Relaxed structures from a DFT study of these cases:
- a 2-atom Mo cluster on α-cristobalite SiO2(101) with 4.9 Cl per nm²
- a single Mo adatom on α-cristobalite SiO2(101) with 4.9 Cl per nm²
- a 3-atom Mo cluster on α-cristobalite SiO2(101) with 4.9 Cl per nm²
- a 4-atom Mo cluster on α-cristobalite SiO2(101) with 4.9 Cl per nm²
- a 5-atom Mo cluster on α-cristobalite SiO2(101) with 4.9 Cl per nm²
- a 6-atom Mo cluster on α-cristobalite SiO2(101) with 4.9 Cl per nm²

They can include metastable forms and reference structures, such as a clean host or a free molecule. Learned potentials proposed many of the starting structures, and made any amorphous part.

A slab (Cl8H8Mo3O56Si32), relaxed in PBEsol with the first 40 atoms held:
107
Lattice="12.8567 0 0 -2.0524 12.6918 0 0 0 27.2" pbc="T T F"
H 7.08 2.814 2
H 3.353 5.987 2
H -0.375 9.16 2
H 8.755 12.333 2
H 1.73 0.184 2.474
H 10.859 3.357 2.474
H 7.132 6.53 2.474
H 3.405 9.703 2.474
O 5.86 1.102 3.332
O 2.133 4.275 3.332
O 11.262 7.448 3.332
O 7.535 10.621 3.332
Si 6.589 2.542 3.355
Si 2.862 5.715 3.355
Si -0.866 8.888 3.355
Si 8.264 12.061 3.355
Si 2.254 0.294 3.843
O 9.267 0.518 3.774
Si 11.383 3.467 3.843
O 5.539 3.691 3.774
Si 7.656 6.64 3.843
O 1.812 6.864 3.774
Si 3.929 9.813 3.843
O 10.941 10.037 3.774
O 0 2.816 3.898
O 9.129 5.989 3.898
O 5.402 9.162 3.898
O 1.675 12.335 3.898
Si 5.232 0.017 4.345
O 2.383 1.84 4.29
Si 1.505 3.19 4.345
O 11.512 5.013 4.29
Si 10.634 6.363 4.345
O 7.785 8.186 4.29
Si 6.907 9.536 4.345
O 4.058 11.359 4.29
O 7.806 2.578 4.414
O 4.078 5.75 4.414
O 0.351 8.923 4.414
O 9.48 12.096 4.414
Si 9.107 1.718 4.856
O 10.413 2.677 4.882
Si 5.379 4.891 4.856
O 6.686 5.849 4.882
Si 1.652 8.064 4.857
O 2.959 9.023 4.883
Si 10.783 11.239 4.853
O -0.767 12.196 4.881
O 1.523 3.825 5.846
O 10.652 6.996 5.841
O 5.248 0.609 5.86
O 6.956 10.154 5.853
O 8.911 1.116 6.348
O 5.184 4.282 6.343
O 1.455 7.466 6.35
O 10.585 10.642 6.343
Si 4.783 0.356 7.392
O 0.334 2.085 7.386
Si 1.046 3.537 7.37
O 9.453 5.266 7.408
Si 10.178 6.71 7.36
O 5.724 8.437 7.385
Si 6.448 9.882 7.369
O 2.019 11.597 7.497
O 11.061 0.591 7.822
Si 9.584 1.259 7.821
O 3.727 1.507 7.823
O 7.328 3.753 7.826
Si 5.854 4.429 7.816
O 3.622 6.928 7.801
Si 2.139 7.577 7.82
O 9.128 7.851 7.832
O -0.133 10.12 7.817
Si -1.606 10.8 7.816
O 5.399 11.037 7.804
O -0.033 4.645 7.858
O 6.03 5.984 8.239
O 9.738 2.812 8.257
O 2.271 9.126 8.29
O -1.431 12.347 8.256
O 6.051 0.461 8.395
Si 12.543 0.971 8.362
O 2.306 3.616 8.385
Si 8.809 4.131 8.366
O 11.454 6.795 8.355
Si 5.099 7.302 8.353
O 7.67 9.929 8.438
Si 1.34 10.438 8.398
O 8.65 0.478 8.882
Si 3.58 2.74 8.871
O 4.906 3.665 8.878
Si -0.143 5.918 8.864
O 1.243 6.732 8.861
Si 8.987 9.092 8.864
O 10.271 10.057 8.857
Si 5.263 12.257 8.87
Cl 12.473 1.618 10.277
Cl 8.741 4.765 10.289
Cl 5.042 7.923 10.276
Cl 1.296 11.116 10.356
Cl 4.972 11.582 10.748
Cl 3.294 2.085 10.758
Cl -0.526 5.295 10.781
Cl 8.808 8.424 10.801
Mo 11.258 7.611 11.543
Mo -0.065 9.187 11.698
Mo -1.104 8.167 13.532

A slab (Cl8H8Mo3O56Si32, net moment 2 μB), relaxed in rev-vdW-DF2 with the first 40 atoms held:
107
Lattice="12.8567 0 0 -2.0524 12.6918 0 0 0 27.2" pbc="T T F"
H 7.08 2.814 2
H 3.353 5.987 2
H -0.375 9.16 2
H 8.755 12.333 2
H 1.73 0.184 2.474
H 10.859 3.357 2.474
H 7.132 6.53 2.474
H 3.405 9.703 2.474
O 5.86 1.102 3.332
O 2.133 4.275 3.332
O 11.262 7.448 3.332
O 7.535 10.621 3.332
Si 6.589 2.542 3.355
Si 2.862 5.715 3.355
Si -0.866 8.888 3.355
Si 8.264 12.061 3.355
Si 2.254 0.294 3.843
O 9.267 0.518 3.774
Si 11.383 3.467 3.843
O 5.539 3.691 3.774
Si 7.656 6.64 3.843
O 1.812 6.864 3.774
Si 3.929 9.813 3.843
O 10.941 10.037 3.774
O 0 2.816 3.898
O 9.129 5.989 3.898
O 5.402 9.162 3.898
O 1.675 12.335 3.898
Si 5.232 0.017 4.345
O 2.383 1.84 4.29
Si 1.505 3.19 4.345
O 11.512 5.013 4.29
Si 10.634 6.363 4.345
O 7.785 8.186 4.29
Si 6.907 9.536 4.345
O 4.058 11.359 4.29
O 7.806 2.578 4.414
O 4.078 5.75 4.414
O 0.351 8.923 4.414
O 9.48 12.096 4.414
Si 9.104 1.715 4.862
O 10.414 2.676 4.892
Si 5.377 4.887 4.861
O 6.687 5.848 4.892
Si 1.65 8.061 4.863
O 2.961 9.021 4.893
Si 10.78 11.235 4.861
O -0.767 12.195 4.892
O 5.262 0.649 5.849
O 1.531 3.826 5.847
O 10.658 7.003 5.843
O 6.945 10.165 5.851
O 8.898 1.098 6.348
O 5.169 4.266 6.345
O 10.578 10.618 6.348
O 1.441 7.452 6.353
Si 4.76 0.377 7.369
O 0.307 2.1 7.4
Si 1.03 3.552 7.367
O 9.435 5.276 7.403
Si 10.157 6.727 7.36
O 5.71 8.446 7.398
Si 6.428 9.9 7.367
O 1.997 11.606 7.399
O 11.052 0.561 7.82
Si 9.578 1.247 7.82
O 3.69 1.517 7.811
O 7.325 3.729 7.816
Si 5.85 4.414 7.816
O -0.045 4.687 7.813
O 3.608 6.909 7.808
Si 2.129 7.581 7.825
O 9.096 7.873 7.812
O -0.132 10.09 7.832
Si -1.605 10.778 7.822
O 5.367 11.052 7.795
O 9.755 2.81 8.233
O 6.034 5.976 8.224
O -1.422 12.338 8.232
O 2.289 9.14 8.263
O 6.005 0.462 8.411
Si 12.537 0.953 8.358
O 2.279 3.635 8.403
Si 8.808 4.12 8.353
O 11.415 6.812 8.386
Si 5.091 7.29 8.352
O 7.66 9.971 8.429
Si 1.358 10.461 8.352
O 8.622 0.494 8.888
Si 3.556 2.746 8.875
O 4.895 3.66 8.884
Si -0.167 5.928 8.862
O 1.201 6.784 8.883
Si 8.96 9.106 8.864
O 10.275 10.04 8.879
Si 5.234 12.268 8.874
Cl 12.452 1.562 10.293
Cl 8.724 4.738 10.291
Cl 5.015 7.893 10.29
Cl 1.322 11.161 10.285
Cl 3.271 2.074 10.764
Cl -0.517 5.223 10.756
Cl 8.716 8.41 10.781
Cl 4.961 11.569 10.756
Mo 11.261 7.619 11.723
Mo -0.061 9.161 11.967
Mo -1.19 8.097 13.776

A slab (Cl8H8Mo4O56Si32), relaxed in r2SCAN+rVV10 with the first 40 atoms held:
108
Lattice="12.8567 0 0 -2.0524 12.6918 0 0 0 27.2" pbc="T T F"
H 7.08 2.814 2
H 3.353 5.987 2
H -0.375 9.16 2
H 8.755 12.333 2
H 1.73 0.184 2.474
H 10.859 3.357 2.474
H 7.132 6.53 2.474
H 3.405 9.703 2.474
O 5.86 1.102 3.332
O 2.133 4.275 3.332
O 11.262 7.448 3.332
O 7.535 10.621 3.332
Si 6.589 2.542 3.355
Si 2.862 5.715 3.355
Si -0.866 8.888 3.355
Si 8.264 12.061 3.355
Si 2.254 0.294 3.843
O 9.267 0.518 3.774
Si 11.383 3.467 3.843
O 5.539 3.691 3.774
Si 7.656 6.64 3.843
O 1.812 6.864 3.774
Si 3.929 9.813 3.843
O 10.941 10.037 3.774
O 0 2.816 3.898
O 9.129 5.989 3.898
O 5.402 9.162 3.898
O 1.675 12.335 3.898
Si 5.232 0.017 4.345
O 2.383 1.84 4.29
Si 1.505 3.19 4.345
O 11.512 5.013 4.29
Si 10.634 6.363 4.345
O 7.785 8.186 4.29
Si 6.907 9.536 4.345
O 4.058 11.359 4.29
O 7.806 2.578 4.414
O 4.078 5.75 4.414
O 0.351 8.923 4.414
O 9.48 12.096 4.414
Si 9.104 1.718 4.848
Si 5.377 4.893 4.845
Si 1.646 8.061 4.831
Si 10.781 11.242 4.842
O 10.406 2.675 4.867
O 6.679 5.853 4.865
O 2.955 9.009 4.855
O -0.775 12.198 4.865
O 5.246 0.594 5.848
O 1.493 3.848 5.833
O 10.689 7.019 5.812
O 6.964 10.178 5.834
O 8.918 1.125 6.341
O 5.22 4.305 6.34
O 1.459 7.379 6.277
O 10.606 10.673 6.346
Si 10.266 6.795 7.343
Si 4.802 0.461 7.396
Si 1.055 3.713 7.393
Si 6.494 9.981 7.359
O 0.349 2.256 7.51
O 9.552 5.354 7.463
O 5.787 8.544 7.474
O 3.814 1.698 7.709
O 3.675 6.972 7.684
Si 2.221 7.695 7.657
O 9.16 7.94 7.708
O -0.022 10.228 7.749
O 2.027 11.779 7.732
O 11.105 0.667 7.756
Si 9.625 1.305 7.788
O 7.395 3.855 7.795
Si 5.912 4.493 7.791
O 2.42 9.269 7.847
Si -1.478 10.874 7.757
O 5.467 11.143 7.785
O 0.084 4.898 7.889
O 9.772 2.862 8.18
O 6.079 6.059 8.168
O -1.43 12.421 8.205
O 6.143 0.638 8.302
O 2.381 3.78 8.33
Si 8.879 4.188 8.339
O 11.518 6.996 8.329
Si 5.118 7.339 8.292
Si 12.562 1.053 8.354
O 7.78 10.061 8.364
Si 1.452 10.448 8.523
Si 9.06 9.17 8.725
Si 3.626 2.873 8.792
O 1.307 7.042 8.846
O 10.443 10.015 8.825
Si 5.287 12.386 8.803
O 8.709 0.539 8.882
O 4.965 3.776 8.88
Si -0.143 6.064 9.09
Cl 12.392 1.598 10.289
Cl 8.812 4.74 10.288
Cl 4.938 7.862 10.256
Cl 3.288 2.085 10.626
Mo -1.185 8.786 10.624
Cl 8.968 8.42 10.654
Cl 4.842 11.663 10.658
Mo 1.105 7.785 10.857
Mo 1.514 9.887 10.999
Mo -0.636 9.962 12.293
Cl 10.705 11.661 12.628
Cl 1.303 8.532 13.297

A slab (Cl8H8Mo4O56Si32), relaxed in r2SCAN+rVV10 with the first 40 atoms held:
108
Lattice="12.8567 0 0 -2.0524 12.6918 0 0 0 27.2" pbc="T T F"
H 7.08 2.814 2
H 3.353 5.987 2
H -0.375 9.16 2
H 8.755 12.333 2
H 1.73 0.184 2.474
H 10.859 3.357 2.474
H 7.132 6.53 2.474
H 3.405 9.703 2.474
O 5.86 1.102 3.332
O 2.133 4.275 3.332
O 11.262 7.448 3.332
O 7.535 10.621 3.332
Si 6.589 2.542 3.355
Si 2.862 5.715 3.355
Si -0.866 8.888 3.355
Si 8.264 12.061 3.355
Si 2.254 0.294 3.843
O 9.267 0.518 3.774
Si 11.383 3.467 3.843
O 5.539 3.691 3.774
Si 7.656 6.64 3.843
O 1.812 6.864 3.774
Si 3.929 9.813 3.843
O 10.941 10.037 3.774
O 0 2.816 3.898
O 9.129 5.989 3.898
O 5.402 9.162 3.898
O 1.675 12.335 3.898
Si 5.232 0.017 4.345
O 2.383 1.84 4.29
Si 1.505 3.19 4.345
O 11.512 5.013 4.29
Si 10.634 6.363 4.345
O 7.785 8.186 4.29
Si 6.907 9.536 4.345
O 4.058 11.359 4.29
O 7.806 2.578 4.414
O 4.078 5.75 4.414
O 0.351 8.923 4.414
O 9.48 12.096 4.414
Si 9.105 1.718 4.847
Si 5.377 4.892 4.842
Si 1.646 8.063 4.835
Si 10.78 11.24 4.843
O 10.405 2.676 4.865
O 6.677 5.854 4.865
O 2.951 9.021 4.868
O -0.771 12.19 4.866
O 1.516 3.846 5.825
O 10.659 7.007 5.823
O 6.958 10.175 5.833
O 5.255 0.602 5.852
O 8.925 1.109 6.33
O 5.206 4.277 6.321
O 1.431 7.44 6.302
O 10.599 10.648 6.337
Si 4.838 0.347 7.389
O 0.435 2.068 7.356
Si 1.073 3.558 7.36
Si 10.335 6.72 7.374
O 5.856 8.428 7.408
Si 6.506 9.897 7.352
O 9.635 5.273 7.489
O 2.129 11.568 7.531
O 3.702 6.969 7.587
O 11.12 0.613 7.737
O 7.423 3.817 7.706
Si 2.185 7.515 7.719
Si 9.636 1.248 7.78
O 3.768 1.46 7.839
Si 5.922 4.406 7.765
O -0.078 10.155 7.758
Si -1.555 10.806 7.783
O 5.442 11.007 7.825
O -0.009 4.609 7.904
O 9.239 7.824 7.871
O 9.763 2.79 8.221
O 6.042 5.957 8.208
O 11.682 6.891 8.249
O 2.272 9.058 8.216
O -1.42 12.337 8.246
O 6.137 0.474 8.34
Si 12.589 0.985 8.311
O 2.398 3.625 8.294
Si 8.883 4.131 8.34
Si 5.131 7.275 8.256
Si 1.399 10.393 8.343
O 7.779 9.97 8.351
O 8.731 0.434 8.837
Si 3.633 2.742 8.821
O 5.002 3.601 8.813
O 1.427 6.566 8.769
Si 9.046 9.107 8.814
O 10.378 10.005 8.846
Si 5.323 12.263 8.843
Si -0.1 5.807 9.063
Cl 12.462 1.663 10.203
Cl 4.89 7.847 10.196
Cl 8.68 4.68 10.27
Cl 1.284 10.972 10.33
Mo 11.392 7.745 10.611
Cl 3.313 2.139 10.719
Cl 4.992 11.609 10.72
Cl 8.784 8.487 10.766
Mo 1.591 6.809 11.038
Mo -0.499 5.865 11.456
Mo 0.396 8.604 11.484
Cl 11.509 4.125 12.787

A slab (Cl8H8Mo4O56Si32), relaxed in r2SCAN+rVV10 with the first 40 atoms held:
108
Lattice="12.8567 0 0 -2.0524 12.6918 0 0 0 27.2" pbc="T T F"
H 7.08 2.814 2
H 3.353 5.987 2
H -0.375 9.16 2
H 8.755 12.333 2
H 1.73 0.184 2.474
H 10.859 3.357 2.474
H 7.132 6.53 2.474
H 3.405 9.703 2.474
O 5.86 1.102 3.332
O 2.133 4.275 3.332
O 11.262 7.448 3.332
O 7.535 10.621 3.332
Si 6.589 2.542 3.355
Si 2.862 5.715 3.355
Si -0.866 8.888 3.355
Si 8.264 12.061 3.355
Si 2.254 0.294 3.843
O 9.267 0.518 3.774
Si 11.383 3.467 3.843
O 5.539 3.691 3.774
Si 7.656 6.64 3.843
O 1.812 6.864 3.774
Si 3.929 9.813 3.843
O 10.941 10.037 3.774
O 0 2.816 3.898
O 9.129 5.989 3.898
O 5.402 9.162 3.898
O 1.675 12.335 3.898
Si 5.232 0.017 4.345
O 2.383 1.84 4.29
Si 1.505 3.19 4.345
O 11.512 5.013 4.29
Si 10.634 6.363 4.345
O 7.785 8.186 4.29
Si 6.907 9.536 4.345
O 4.058 11.359 4.29
O 7.806 2.578 4.414
O 4.078 5.75 4.414
O 0.351 8.923 4.414
O 9.48 12.096 4.414
Si 9.104 1.718 4.828
Si 5.379 4.895 4.835
Si 10.774 11.238 4.84
O 10.404 2.677 4.858
O 6.682 5.85 4.863
Si 1.651 8.066 4.85
O 2.952 9.025 4.865
O -0.778 12.192 4.864
O 5.24 0.649 5.816
O 1.602 3.821 5.843
O 10.664 6.932 5.853
O 6.881 10.165 5.851
O 8.939 1.072 6.289
O 5.219 4.292 6.322
O 1.496 7.48 6.347
O 10.545 10.639 6.318
Si 4.863 0.435 7.363
O 0.378 2.174 7.407
Si 1.131 3.592 7.37
Si 10.283 6.836 7.412
Si 6.563 10.095 7.448
O -0.05 10.177 7.532
O 2.064 11.718 7.571
O 11.132 0.633 7.713
Si 9.689 1.355 7.682
Si 5.941 4.529 7.747
O 3.717 7.103 7.739
O 5.836 8.672 7.709
Si -1.516 10.823 7.712
O 3.819 1.619 7.754
O 7.416 3.861 7.75
O 0.099 4.757 7.792
O 9.494 5.478 7.755
Si 2.206 7.669 7.794
O 9.29 8.043 7.762
O 9.917 2.951 7.881
O 5.678 11.311 7.991
O 6.104 6.096 8.079
O -1.355 12.389 8.075
O 6.169 0.602 8.249
O 2.256 9.212 8.248
Si 12.608 0.976 8.268
Si 8.903 4.115 8.317
O 11.62 6.94 8.31
O 7.943 10.178 8.291
Si 1.323 10.517 8.33
O 2.364 3.629 8.437
Si 5.173 7.386 8.388
Si 3.716 2.826 8.797
O 4.99 3.804 8.836
Si -0.032 5.995 8.823
Si 9.133 9.249 8.818
O 8.726 0.86 8.86
O 1.344 6.826 8.868
O 10.502 10.096 8.883
Si 5.288 12.483 9.1
Cl 12.513 1.499 10.227
Cl 0.696 10.983 10.211
Cl 3.88 10.935 10.345
Cl 8.781 4.083 10.378
Cl 5.009 7.582 10.392
Cl 3.67 2.025 10.718
Cl -0.442 5.321 10.682
Cl 8.74 8.519 10.663
Mo 8.091 1.272 10.964
Mo 5.926 0.558 11.396
Mo 8.636 0.11 12.738
Mo 6.659 0.856 13.44

A slab (Cl8H8Mo4O56Si32), relaxed in r2SCAN+rVV10 with the first 40 atoms held:
108
Lattice="12.8567 0 0 -2.0524 12.6918 0 0 0 27.2" pbc="T T F"
H 7.08 2.814 2
H 3.353 5.987 2
H -0.375 9.16 2
H 8.755 12.333 2
H 1.73 0.184 2.474
H 10.859 3.357 2.474
H 7.132 6.53 2.474
H 3.405 9.703 2.474
O 5.86 1.102 3.332
O 2.133 4.275 3.332
O 11.262 7.448 3.332
O 7.535 10.621 3.332
Si 6.589 2.542 3.355
Si 2.862 5.715 3.355
Si -0.866 8.888 3.355
Si 8.264 12.061 3.355
Si 2.254 0.294 3.843
O 9.267 0.518 3.774
Si 11.383 3.467 3.843
O 5.539 3.691 3.774
Si 7.656 6.64 3.843
O 1.812 6.864 3.774
Si 3.929 9.813 3.843
O 10.941 10.037 3.774
O 0 2.816 3.898
O 9.129 5.989 3.898
O 5.402 9.162 3.898
O 1.675 12.335 3.898
Si 5.232 0.017 4.345
O 2.383 1.84 4.29
Si 1.505 3.19 4.345
O 11.512 5.013 4.29
Si 10.634 6.363 4.345
O 7.785 8.186 4.29
Si 6.907 9.536 4.345
O 4.058 11.359 4.29
O 7.806 2.578 4.414
O 4.078 5.75 4.414
O 0.351 8.923 4.414
O 9.48 12.096 4.414
Si 9.103 1.718 4.847
Si 5.377 4.893 4.845
Si 1.645 8.06 4.831
Si 10.781 11.243 4.842
O 10.405 2.675 4.867
O 6.679 5.853 4.865
O 2.954 9.008 4.855
O -0.775 12.197 4.865
O 5.249 0.596 5.847
O 1.505 3.852 5.83
O 10.689 7.014 5.816
O 6.96 10.175 5.836
O 8.912 1.124 6.339
O 5.215 4.307 6.34
O 1.449 7.375 6.275
O 10.6 10.68 6.348
Si 10.252 6.785 7.343
Si 4.789 0.455 7.388
Si 1.041 3.702 7.379
O 9.52 5.351 7.449
Si 6.474 9.972 7.355
O 0.324 2.245 7.455
O 5.757 8.538 7.457
O 3.801 1.693 7.7
O 3.648 6.963 7.702
Si 2.196 7.691 7.663
O 9.15 7.939 7.702
O 2.005 11.772 7.704
O 11.085 0.661 7.773
Si 9.607 1.304 7.791
O 7.371 3.851 7.816
Si 5.89 4.493 7.797
O 2.402 9.265 7.844
O -0.045 10.226 7.771
Si -1.496 10.882 7.764
O 5.45 11.137 7.782
O 0.071 4.89 7.868
O 9.752 2.861 8.18
O 6.056 6.059 8.177
O -1.448 12.427 8.22
O 6.118 0.623 8.313
Si 12.548 1.065 8.342
O 2.344 3.747 8.347
Si 8.861 4.188 8.34
Si 5.095 7.34 8.293
O 11.488 6.971 8.35
O 7.75 10.041 8.373
Si 1.443 10.451 8.519
Si 9.041 9.163 8.723
Si 3.606 2.857 8.793
O 10.415 10.024 8.826
Si 5.27 12.377 8.805
O 8.686 0.538 8.88
O 4.933 3.778 8.878
O 1.273 7.05 8.852
Si -0.165 6.031 9.093
Cl 12.406 1.682 10.258
Cl 8.817 4.749 10.287
Cl 4.933 7.884 10.253
Cl 3.297 2.051 10.625
Mo -1.201 8.828 10.611
Cl 8.966 8.411 10.654
Cl 4.836 11.651 10.661
Mo 1.081 7.804 10.852
Mo 1.509 9.904 10.996
Mo -0.645 10.019 12.268
Cl 10.716 11.746 12.541
Cl 1.248 8.58 13.299

A slab (Cl8H8Mo4O56Si32), relaxed in r2SCAN+rVV10 with the first 40 atoms held:
108
Lattice="12.8567 0 0 -2.0524 12.6918 0 0 0 27.2" pbc="T T F"
H 7.08 2.814 2
H 3.353 5.987 2
H -0.375 9.16 2
H 8.755 12.333 2
H 1.73 0.184 2.474
H 10.859 3.357 2.474
H 7.132 6.53 2.474
H 3.405 9.703 2.474
O 5.86 1.102 3.332
O 2.133 4.275 3.332
O 11.262 7.448 3.332
O 7.535 10.621 3.332
Si 6.589 2.542 3.355
Si 2.862 5.715 3.355
Si -0.866 8.888 3.355
Si 8.264 12.061 3.355
Si 2.254 0.294 3.843
O 9.267 0.518 3.774
Si 11.383 3.467 3.843
O 5.539 3.691 3.774
Si 7.656 6.64 3.843
O 1.812 6.864 3.774
Si 3.929 9.813 3.843
O 10.941 10.037 3.774
O 0 2.816 3.898
O 9.129 5.989 3.898
O 5.402 9.162 3.898
O 1.675 12.335 3.898
Si 5.232 0.017 4.345
O 2.383 1.84 4.29
Si 1.505 3.19 4.345
O 11.512 5.013 4.29
Si 10.634 6.363 4.345
O 7.785 8.186 4.29
Si 6.907 9.536 4.345
O 4.058 11.359 4.29
O 7.806 2.578 4.414
O 4.078 5.75 4.414
O 0.351 8.923 4.414
O 9.48 12.096 4.414
Si 9.102 1.72 4.84
Si 5.382 4.891 4.843
Si 1.648 8.066 4.838
Si 10.779 11.237 4.845
O 10.407 2.672 4.865
O 6.676 5.857 4.863
O 2.953 9.02 4.864
O -0.776 12.194 4.864
O 5.246 0.658 5.832
O 1.517 3.818 5.832
O 10.689 7.011 5.828
O 6.898 10.128 5.851
O 8.888 1.115 6.316
O 5.25 4.261 6.319
O 1.449 7.459 6.315
O 10.588 10.634 6.328
Si 4.765 0.372 7.345
Si 1.021 3.55 7.342
O 9.449 5.28 7.289
Si 10.183 6.723 7.333
O 0.315 2.101 7.4
Si 6.454 9.91 7.387
O 2.03 11.604 7.369
O 5.72 8.481 7.544
O 11.047 0.581 7.735
Si 9.584 1.263 7.766
O 3.674 1.466 7.819
Si 5.873 4.403 7.805
O -0.025 4.691 7.788
O 3.587 6.947 7.78
Si 2.112 7.609 7.777
O 9.132 7.86 7.789
O -0.116 10.135 7.786
Si -1.597 10.779 7.792
O 5.418 11.065 7.827
O 7.365 3.795 7.896
O 9.77 2.819 8.159
O 5.975 5.968 8.196
O 2.278 9.156 8.201
O -1.468 12.331 8.22
O 6.027 0.465 8.347
Si 12.51 0.95 8.313
O 2.287 3.634 8.336
Si 8.883 4.149 8.29
O 7.747 9.997 8.345
Si 1.37 10.481 8.313
O 11.409 6.757 8.385
Si 5.054 7.272 8.357
O 8.642 0.523 8.836
Si 3.525 2.728 8.819
O 4.872 3.594 8.766
Si -0.149 5.913 8.844
O 1.16 6.849 8.819
Si 8.993 9.092 8.831
O 10.334 9.984 8.842
Si 5.257 12.316 8.841
Cl 12.335 1.558 10.23
Cl 9.218 4.948 10.156
Cl 1.316 11.107 10.232
Cl 4.919 7.692 10.359
Cl 2.975 1.998 10.663
Cl -0.301 5.242 10.734
Cl 8.65 8.433 10.701
Cl 4.98 11.679 10.742
Mo 5.514 4.946 11.301
Mo 6.627 2.284 11.75
Mo 7.504 4.321 11.956
Mo 4.688 3.128 12.303

A slab (Cl8H8Mo4O56Si32), relaxed in r2SCAN+rVV10 with the first 40 atoms held:
108
Lattice="12.8567 0 0 -2.0524 12.6918 0 0 0 27.2" pbc="T T F"
H 7.08 2.814 2
H 3.353 5.987 2
H -0.375 9.16 2
H 8.755 12.333 2
H 1.73 0.184 2.474
H 10.859 3.357 2.474
H 7.132 6.53 2.474
H 3.405 9.703 2.474
O 5.86 1.102 3.332
O 2.133 4.275 3.332
O 11.262 7.448 3.332
O 7.535 10.621 3.332
Si 6.589 2.542 3.355
Si 2.862 5.715 3.355
Si -0.866 8.888 3.355
Si 8.264 12.061 3.355
Si 2.254 0.294 3.843
O 9.267 0.518 3.774
Si 11.383 3.467 3.843
O 5.539 3.691 3.774
Si 7.656 6.64 3.843
O 1.812 6.864 3.774
Si 3.929 9.813 3.843
O 10.941 10.037 3.774
O 0 2.816 3.898
O 9.129 5.989 3.898
O 5.402 9.162 3.898
O 1.675 12.335 3.898
Si 5.232 0.017 4.345
O 2.383 1.84 4.29
Si 1.505 3.19 4.345
O 11.512 5.013 4.29
Si 10.634 6.363 4.345
O 7.785 8.186 4.29
Si 6.907 9.536 4.345
O 4.058 11.359 4.29
O 7.806 2.578 4.414
O 4.078 5.75 4.414
O 0.351 8.923 4.414
O 9.48 12.096 4.414
Si 9.108 1.725 4.84
Si 5.377 4.898 4.832
Si 1.648 8.061 4.847
Si 10.78 11.236 4.846
O 10.407 2.681 4.867
O 6.681 5.852 4.864
O 2.954 9.018 4.865
O -0.775 12.191 4.866
O 5.22 0.679 5.817
O 1.573 3.821 5.83
O 10.667 6.968 5.845
O 6.89 10.122 5.863
O 8.944 1.133 6.332
O 5.188 4.294 6.303
O 1.458 7.449 6.329
O 10.588 10.613 6.322
Si 4.761 0.284 7.314
O 2.187 11.448 7.281
O 0.53 2.01 7.368
Si 1.244 3.464 7.375
Si 10.342 6.637 7.389
O 5.984 8.211 7.439
Si 6.553 9.72 7.392
O 9.744 5.139 7.488
O 7.474 3.851 7.606
O 11.171 0.636 7.72
Si 5.915 4.272 7.735
O 3.691 6.952 7.652
O -0.047 10.093 7.674
Si 9.663 1.185 7.778
Si 2.195 7.542 7.767
Si -1.534 10.715 7.762
O 3.64 1.229 7.934
O 0.148 4.538 7.905
O 9.24 7.682 7.934
O 5.429 10.728 8.01
O 6.17 0.34 8.183
O -1.418 12.246 8.234
Si 12.659 0.926 8.3
O 2.554 3.523 8.299
Si 8.889 4.072 8.323
O 11.668 6.756 8.293
Si 5.133 7.165 8.332
O 2.299 9.069 8.263
O 7.873 9.873 8.302
Si 1.424 10.417 8.26
O 9.688 2.685 8.382
O 5.887 5.75 8.392
O 5.192 3.112 8.571
O 8.779 0.23 8.735
O 1.369 6.686 8.849
O 10.454 9.868 8.822
Si 5.332 12.137 8.769
Si 0.009 5.826 8.86
Si 9.106 8.996 8.867
Si 3.643 2.513 9.056
Cl 1.296 11.15 10.137
Cl 12.571 1.57 10.212
Mo 5.984 1.777 10.238
Cl 8.66 4.809 10.245
Cl 4.946 7.895 10.219
Cl -0.396 5.283 10.759
Cl 8.747 8.471 10.78
Cl 4.855 12.036 10.778
Mo 4.04 2.192 11.473
Mo 6.545 3.469 11.614
Mo 4.507 4.391 11.821
Cl 2.751 0.842 12.883
